Relaxed structures from a DFT study of Al at the Σ11 (113)[1-10] symmetric tilt grain boundary in fcc Cu

They can include metastable forms and reference structures, such as a clean host or a free molecule. Learned potentials proposed many of the starting structures, and made any amorphous part.

A slab (AlCu175), relaxed in r2SCAN with the first 24 atoms held:
176
Lattice="5.0567 -8.3857 0 5.0567 8.3857 0 0 0 35.59" pbc="T T F"
Cu 3.157 -3.975 16.061
Cu 5.686 -3.975 16.061
Cu 1.893 0.218 16.061
Cu 4.422 0.218 16.061
Cu 6.95 0.218 16.061
Cu 9.479 0.218 16.061
Cu 3.157 4.411 16.061
Cu 5.686 4.411 16.061
Cu 5.686 -6.247 17.254
Cu 1.893 -2.054 17.254
Cu 4.422 -2.054 17.254
Cu 6.95 -2.054 17.254
Cu 3.158 2.139 17.254
Cu 5.686 2.139 17.254
Cu 8.214 2.139 17.254
Cu 4.422 6.332 17.254
Cu 3.157 -3.977 18.452
Cu 5.686 -3.977 18.452
Cu 1.893 0.216 18.452
Cu 4.422 0.216 18.452
Cu 6.95 0.216 18.452
Cu 9.479 0.216 18.452
Cu 3.157 4.409 18.452
Cu 5.686 4.409 18.452
Cu 4.449 -4.373 6.502
Cu 6.977 -4.373 6.503
Cu 0.655 -0.181 6.502
Cu 3.184 -0.18 6.502
Cu 5.712 -0.18 6.502
Cu 8.241 -0.181 6.503
Cu 4.449 4.013 6.502
Cu 6.977 4.012 6.501
Cu 4.448 -6.66 7.427
Cu 3.184 -2.467 7.427
Cu 5.713 -2.467 7.427
Cu 8.242 -2.467 7.429
Cu 1.92 1.726 7.427
Cu 4.448 1.726 7.427
Cu 6.976 1.725 7.428
Cu 5.713 5.918 7.428
Cu 3.183 -4.778 8.556
Cu 5.711 -4.779 8.556
Cu 1.918 -0.585 8.556
Cu 4.447 -0.586 8.556
Cu 6.974 -0.586 8.557
Cu 9.503 -0.586 8.557
Cu 3.183 3.607 8.557
Cu 5.711 3.607 8.556
Cu 5.707 -7.046 9.621
Cu 1.916 -2.853 9.621
Cu 4.444 -2.853 9.621
Cu 6.972 -2.853 9.621
Cu 3.179 1.339 9.621
Cu 5.707 1.34 9.621
Cu 8.235 1.34 9.621
Cu 4.444 5.533 9.622
Cu 4.44 -5.136 10.707
Cu 6.968 -5.136 10.707
Cu 0.647 -0.943 10.707
Cu 3.175 -0.943 10.707
Cu 5.704 -0.943 10.708
Cu 8.232 -0.943 10.708
Cu 4.44 3.25 10.707
Cu 6.968 3.25 10.707
Cu 3.17 -3.225 11.781
Cu 5.699 -3.226 11.78
Cu 1.906 0.968 11.78
Cu 4.434 0.968 11.78
Cu 6.963 0.968 11.78
Cu 9.491 0.967 11.78
Cu 3.171 5.159 11.78
Cu 5.699 5.16 11.781
Cu 5.695 -5.515 12.869
Cu 1.902 -1.323 12.87
Cu 4.43 -1.323 12.869
Cu 6.959 -1.323 12.869
Cu 3.166 2.87 12.869
Cu 5.694 2.87 12.869
Cu 8.223 2.87 12.869
Cu 4.431 7.063 12.869
Cu 4.426 -3.605 13.927
Cu 6.955 -3.605 13.927
Cu 0.634 0.588 13.927
Cu 3.162 0.588 13.928
Cu 5.691 0.588 13.927
Cu 8.219 0.588 13.927
Cu 4.426 4.781 13.927
Cu 6.955 4.78 13.928
Cu 4.425 -5.893 15.046
Cu 3.161 -1.701 15.046
Cu 5.689 -1.7 15.046
Cu 8.218 -1.7 15.045
Cu 1.896 2.493 15.045
Cu 4.425 2.493 15.045
Cu 6.954 2.492 15.045
Cu 5.689 6.686 15.045
Cu 4.424 -5.894 19.461
Cu 3.161 -1.701 19.461
Cu 5.689 -1.701 19.461
Cu 8.216 -1.701 19.46
Cu 1.896 2.491 19.462
Cu 4.424 2.492 19.461
Cu 6.952 2.491 19.462
Cu 5.688 6.684 19.462
Cu 4.43 -3.605 20.588
Cu 6.958 -3.604 20.589
Cu 0.636 0.588 20.589
Cu 3.165 0.589 20.588
Cu 5.693 0.589 20.588
Cu 8.221 0.588 20.588
Cu 4.429 4.781 20.589
Cu 6.958 4.781 20.588
Cu 5.696 -5.516 21.635
Cu 1.904 -1.324 21.634
Cu 4.433 -1.324 21.635
Cu 6.96 -1.325 21.636
Cu 3.168 2.87 21.636
Cu 5.696 2.87 21.637
Cu 8.225 2.869 21.636
Cu 4.431 7.062 21.636
Cu 3.171 -3.226 22.733
Cu 5.7 -3.226 22.738
Cu 1.906 0.968 22.737
Cu 4.435 0.967 22.736
Cu 6.963 0.966 22.735
Cu 9.491 0.969 22.735
Cu 3.17 5.16 22.739
Cu 5.699 5.16 22.734
Cu 4.441 -5.132 23.804
Cu 6.967 -5.131 23.801
Cu 0.645 -0.94 23.797
Cu 3.174 -0.941 23.796
Cu 5.703 -0.94 23.8
Cu 8.23 -0.939 23.801
Cu 4.436 3.253 23.804
Cu 6.967 3.252 23.801
Cu 5.707 -7.039 24.888
Cu 1.915 -2.851 24.884
Cu 4.443 -2.849 24.889
Cu 6.97 -2.843 24.892
Cu 3.179 1.346 24.888
Cu 5.708 1.344 24.888
Cu 8.236 1.344 24.889
Cu 4.442 5.536 24.89
Cu 3.186 -4.761 25.965
Cu 5.718 -4.76 25.98
Cu 1.919 -0.578 25.956
Cu 4.445 -0.568 25.958
Cu 6.976 -0.562 25.97
Cu 9.508 -0.57 25.96
Cu 3.174 3.628 25.981
Cu 5.709 3.626 25.964
Cu 4.45 -6.687 27.036
Cu 3.184 -2.501 27.037
Cu 5.709 -2.485 27.042
Cu 8.245 -2.484 27.043
Cu 1.922 1.678 27.036
Cu 4.45 1.7 27.035
Cu 6.978 1.711 27.037
Cu 5.717 5.885 27.036
Cu 4.435 -4.387 28.179
Cu 0.663 -0.206 28.153
Cu 3.187 -0.207 28.153
Cu 5.706 -0.164 28.154
Cu 8.258 -0.163 28.153
Cu 4.464 4.002 28.179
Cu 6.978 4.005 28.166
Al 6.98 -4.353 28.289
Cu 5.708 -6.316 29.107
Cu 1.926 -2.103 29.098
Cu 4.463 -2.095 29.099
Cu 6.984 -2.012 29.11
Cu 3.196 2.069 29.106
Cu 5.721 2.1 29.102
Cu 8.237 2.098 29.103
Cu 4.446 6.296 29.097

A slab (AlCu175), relaxed in r2SCAN with the first 24 atoms held:
176
Lattice="5.0567 -8.3857 0 5.0567 8.3857 0 0 0 35.59" pbc="T T F"
Cu 3.157 -3.975 16.061
Cu 5.686 -3.975 16.061
Cu 1.893 0.218 16.061
Cu 4.422 0.218 16.061
Cu 6.95 0.218 16.061
Cu 9.479 0.218 16.061
Cu 3.157 4.411 16.061
Cu 5.686 4.411 16.061
Cu 5.686 -6.247 17.254
Cu 1.893 -2.054 17.254
Cu 4.422 -2.054 17.254
Cu 6.95 -2.054 17.254
Cu 3.158 2.139 17.254
Cu 5.686 2.139 17.254
Cu 8.214 2.139 17.254
Cu 4.422 6.332 17.254
Cu 3.157 -3.977 18.452
Cu 5.686 -3.977 18.452
Cu 1.893 0.216 18.452
Cu 4.422 0.216 18.452
Cu 6.95 0.216 18.452
Cu 9.479 0.216 18.452
Cu 3.157 4.409 18.452
Cu 5.686 4.409 18.452
Cu 4.449 -4.372 6.505
Cu 6.977 -4.372 6.506
Cu 0.656 -0.179 6.506
Cu 3.184 -0.179 6.506
Cu 5.713 -0.178 6.506
Cu 8.241 -0.179 6.506
Cu 4.449 4.014 6.506
Cu 6.977 4.014 6.505
Cu 4.449 -6.658 7.43
Cu 3.185 -2.466 7.43
Cu 5.713 -2.466 7.43
Cu 8.242 -2.466 7.43
Cu 1.921 1.727 7.431
Cu 4.449 1.727 7.431
Cu 6.977 1.727 7.431
Cu 5.713 5.92 7.43
Cu 3.183 -4.777 8.558
Cu 5.711 -4.778 8.559
Cu 1.918 -0.585 8.559
Cu 4.447 -0.585 8.559
Cu 6.975 -0.584 8.559
Cu 9.504 -0.585 8.559
Cu 3.183 3.608 8.559
Cu 5.711 3.608 8.558
Cu 5.708 -7.045 9.623
Cu 1.915 -2.853 9.624
Cu 4.444 -2.852 9.623
Cu 6.972 -2.852 9.623
Cu 3.18 1.34 9.624
Cu 5.708 1.34 9.624
Cu 8.236 1.34 9.624
Cu 4.444 5.533 9.623
Cu 4.44 -5.136 10.709
Cu 6.969 -5.135 10.709
Cu 0.647 -0.943 10.709
Cu 3.176 -0.943 10.709
Cu 5.704 -0.943 10.709
Cu 8.232 -0.943 10.709
Cu 4.44 3.251 10.708
Cu 6.968 3.25 10.708
Cu 3.171 -3.225 11.782
Cu 5.699 -3.226 11.782
Cu 1.906 0.968 11.782
Cu 4.435 0.968 11.783
Cu 6.963 0.968 11.782
Cu 9.492 0.967 11.781
Cu 3.171 5.16 11.781
Cu 5.699 5.16 11.782
Cu 5.695 -5.516 12.87
Cu 1.902 -1.323 12.87
Cu 4.431 -1.323 12.87
Cu 6.959 -1.323 12.87
Cu 3.167 2.87 12.87
Cu 5.695 2.87 12.869
Cu 8.223 2.87 12.869
Cu 4.431 7.063 12.87
Cu 4.427 -3.605 13.928
Cu 6.956 -3.605 13.928
Cu 0.634 0.588 13.928
Cu 3.163 0.588 13.928
Cu 5.691 0.588 13.929
Cu 8.22 0.588 13.928
Cu 4.427 4.781 13.928
Cu 6.955 4.78 13.928
Cu 4.425 -5.893 15.045
Cu 3.161 -1.7 15.046
Cu 5.69 -1.701 15.045
Cu 8.218 -1.7 15.046
Cu 1.897 2.493 15.045
Cu 4.426 2.493 15.045
Cu 6.953 2.493 15.045
Cu 5.689 6.686 15.046
Cu 4.425 -5.894 19.46
Cu 3.161 -1.701 19.461
Cu 5.689 -1.702 19.46
Cu 8.217 -1.702 19.461
Cu 1.897 2.491 19.46
Cu 4.425 2.492 19.463
Cu 6.954 2.492 19.463
Cu 5.689 6.684 19.462
Cu 4.429 -3.605 20.588
Cu 6.958 -3.605 20.588
Cu 0.637 0.589 20.588
Cu 3.165 0.589 20.587
Cu 5.694 0.588 20.583
Cu 8.223 0.588 20.587
Cu 4.429 4.781 20.587
Cu 6.958 4.781 20.587
Cu 5.696 -5.517 21.635
Cu 1.905 -1.324 21.633
Cu 4.433 -1.324 21.635
Cu 6.96 -1.324 21.634
Cu 3.166 2.87 21.637
Cu 5.697 2.87 21.637
Cu 8.227 2.869 21.637
Cu 4.432 7.061 21.634
Cu 3.172 -3.226 22.734
Cu 5.7 -3.227 22.735
Cu 1.908 0.967 22.733
Cu 4.438 0.967 22.727
Cu 6.961 0.966 22.728
Cu 9.491 0.967 22.733
Cu 3.171 5.161 22.734
Cu 5.7 5.16 22.733
Cu 4.442 -5.131 23.805
Cu 6.965 -5.132 23.805
Cu 0.646 -0.942 23.795
Cu 3.177 -0.94 23.798
Cu 5.704 -0.941 23.8
Cu 8.23 -0.941 23.798
Cu 4.437 3.253 23.799
Cu 6.97 3.253 23.799
Cu 5.707 -7.042 24.88
Cu 1.917 -2.849 24.885
Cu 4.445 -2.849 24.89
Cu 6.971 -2.85 24.89
Cu 3.186 1.345 24.876
Cu 5.708 1.344 24.883
Cu 8.229 1.345 24.877
Cu 4.442 5.537 24.885
Cu 3.184 -4.759 25.97
Cu 5.712 -4.762 25.984
Cu 1.919 -0.569 25.956
Cu 4.447 -0.563 25.963
Cu 6.977 -0.564 25.964
Cu 9.505 -0.57 25.958
Cu 3.184 3.627 25.97
Cu 5.713 3.625 25.957
Cu 4.446 -6.689 27.017
Cu 3.184 -2.487 27.033
Cu 5.715 -2.483 27.036
Cu 8.246 -2.487 27.034
Cu 1.926 1.697 27.016
Cu 4.452 1.705 27.031
Cu 6.979 1.705 27.033
Cu 5.715 5.89 27.029
Cu 4.449 -4.36 28.181
Cu 6.988 -4.359 28.179
Cu 0.66 -0.185 28.159
Cu 3.187 -0.178 28.161
Cu 5.716 -0.172 28.161
Cu 8.245 -0.18 28.16
Cu 4.458 4.011 28.157
Cu 6.979 4.009 28.158
Cu 1.926 -2.091 29.086
Cu 4.454 -2.074 29.09
Cu 6.982 -2.074 29.09
Cu 3.187 2.112 29.093
Cu 5.717 2.105 29.088
Cu 8.251 2.109 29.096
Cu 4.454 6.296 29.085
Al 5.72 -6.273 29.166

A slab (AlCu175), relaxed in r2SCAN with the first 24 atoms held:
176
Lattice="5.0567 -8.3857 0 5.0567 8.3857 0 0 0 35.59" pbc="T T F"
Cu 3.157 -3.975 16.061
Cu 5.686 -3.975 16.061
Cu 1.893 0.218 16.061
Cu 4.422 0.218 16.061
Cu 6.95 0.218 16.061
Cu 9.479 0.218 16.061
Cu 3.157 4.411 16.061
Cu 5.686 4.411 16.061
Cu 5.686 -6.247 17.254
Cu 1.893 -2.054 17.254
Cu 4.422 -2.054 17.254
Cu 6.95 -2.054 17.254
Cu 3.158 2.139 17.254
Cu 5.686 2.139 17.254
Cu 8.214 2.139 17.254
Cu 4.422 6.332 17.254
Cu 3.157 -3.977 18.452
Cu 5.686 -3.977 18.452
Cu 1.893 0.216 18.452
Cu 4.422 0.216 18.452
Cu 6.95 0.216 18.452
Cu 9.479 0.216 18.452
Cu 3.157 4.409 18.452
Cu 5.686 4.409 18.452
Cu 4.448 -4.372 6.505
Cu 6.977 -4.372 6.505
Cu 0.656 -0.179 6.505
Cu 3.184 -0.179 6.505
Cu 5.713 -0.179 6.505
Cu 8.241 -0.179 6.504
Cu 4.448 4.014 6.505
Cu 6.976 4.014 6.505
Cu 4.448 -6.659 7.429
Cu 3.184 -2.466 7.43
Cu 5.712 -2.466 7.429
Cu 8.241 -2.466 7.429
Cu 1.92 1.727 7.43
Cu 4.449 1.727 7.43
Cu 6.977 1.727 7.429
Cu 5.712 5.92 7.43
Cu 3.182 -4.777 8.558
Cu 5.71 -4.777 8.558
Cu 1.918 -0.585 8.559
Cu 4.446 -0.585 8.558
Cu 6.975 -0.584 8.558
Cu 9.503 -0.584 8.558
Cu 3.182 3.608 8.558
Cu 5.71 3.608 8.558
Cu 5.707 -7.045 9.623
Cu 1.915 -2.852 9.623
Cu 4.443 -2.852 9.623
Cu 6.972 -2.852 9.623
Cu 3.179 1.341 9.623
Cu 5.708 1.341 9.623
Cu 8.236 1.341 9.623
Cu 4.443 5.534 9.623
Cu 4.439 -5.135 10.709
Cu 6.968 -5.135 10.709
Cu 0.647 -0.942 10.709
Cu 3.176 -0.942 10.709
Cu 5.704 -0.942 10.709
Cu 8.232 -0.942 10.708
Cu 4.44 3.251 10.708
Cu 6.968 3.251 10.708
Cu 3.17 -3.225 11.781
Cu 5.699 -3.225 11.781
Cu 1.906 0.968 11.781
Cu 4.435 0.968 11.782
Cu 6.963 0.968 11.782
Cu 9.491 0.968 11.782
Cu 3.17 5.16 11.781
Cu 5.699 5.161 11.781
Cu 5.695 -5.515 12.87
Cu 1.902 -1.323 12.87
Cu 4.431 -1.323 12.87
Cu 6.959 -1.322 12.87
Cu 3.167 2.87 12.87
Cu 5.695 2.87 12.87
Cu 8.223 2.87 12.87
Cu 4.43 7.063 12.87
Cu 4.427 -3.605 13.928
Cu 6.955 -3.605 13.928
Cu 0.635 0.588 13.927
Cu 3.163 0.588 13.928
Cu 5.691 0.588 13.928
Cu 8.22 0.588 13.928
Cu 4.427 4.781 13.928
Cu 6.955 4.781 13.928
Cu 4.425 -5.893 15.046
Cu 3.161 -1.7 15.046
Cu 5.689 -1.7 15.046
Cu 8.218 -1.7 15.046
Cu 1.897 2.493 15.045
Cu 4.425 2.493 15.046
Cu 6.953 2.493 15.045
Cu 5.689 6.686 15.045
Cu 4.425 -5.894 19.46
Cu 3.161 -1.701 19.46
Cu 5.689 -1.701 19.462
Cu 8.217 -1.702 19.461
Cu 1.896 2.492 19.461
Cu 4.425 2.491 19.46
Cu 6.953 2.492 19.461
Cu 5.689 6.684 19.46
Cu 4.43 -3.604 20.588
Cu 6.958 -3.605 20.59
Cu 0.637 0.588 20.589
Cu 3.165 0.589 20.588
Cu 5.693 0.588 20.585
Cu 8.221 0.588 20.585
Cu 4.428 4.781 20.588
Cu 6.958 4.781 20.587
Cu 5.696 -5.517 21.635
Cu 1.903 -1.324 21.632
Cu 4.432 -1.323 21.635
Cu 6.961 -1.324 21.636
Cu 3.168 2.87 21.635
Cu 5.695 2.871 21.634
Cu 8.225 2.87 21.634
Cu 4.432 7.062 21.634
Cu 3.17 -3.225 22.735
Cu 5.699 -3.225 22.739
Cu 1.906 0.967 22.736
Cu 4.437 0.967 22.732
Cu 6.962 0.967 22.73
Cu 9.488 0.967 22.731
Cu 3.171 5.162 22.739
Cu 5.699 5.162 22.735
Cu 4.435 -5.132 23.798
Cu 6.966 -5.13 23.798
Cu 0.646 -0.941 23.798
Cu 3.173 -0.942 23.797
Cu 5.702 -0.94 23.801
Cu 8.231 -0.939 23.802
Cu 4.44 3.254 23.799
Cu 6.966 3.251 23.796
Cu 5.696 -7.043 24.885
Cu 1.913 -2.857 24.889
Cu 4.439 -2.846 24.89
Cu 6.97 -2.843 24.894
Cu 3.186 1.342 24.885
Cu 5.71 1.342 24.886
Cu 8.229 1.343 24.886
Cu 4.444 5.538 24.892
Cu 3.177 -4.767 25.965
Cu 5.701 -4.753 25.967
Cu 1.917 -0.59 25.963
Cu 4.447 -0.574 25.968
Cu 6.974 -0.568 25.97
Cu 9.5 -0.576 25.968
Cu 3.185 3.632 25.968
Cu 5.71 3.618 25.964
Cu 4.429 -6.694 27.046
Cu 3.184 -2.508 27.044
Cu 5.711 -2.49 27.046
Cu 8.238 -2.491 27.046
Al 1.916 1.698 27.048
Cu 4.46 1.693 27.046
Cu 6.973 1.691 27.042
Cu 5.709 5.877 27.045
Cu 4.447 -4.388 28.172
Cu 6.977 -4.364 28.188
Cu 0.649 -0.208 28.178
Cu 3.19 -0.207 28.179
Cu 5.712 -0.194 28.174
Cu 8.238 -0.194 28.174
Cu 4.451 4 28.171
Cu 6.978 3.993 28.164
Cu 5.71 -6.289 29.119
Cu 1.921 -2.113 29.1
Cu 4.454 -2.109 29.106
Cu 6.977 -2.088 29.11
Cu 3.189 2.099 29.118
Cu 5.718 2.092 29.102
Cu 8.235 2.091 29.102
Cu 4.443 6.278 29.105
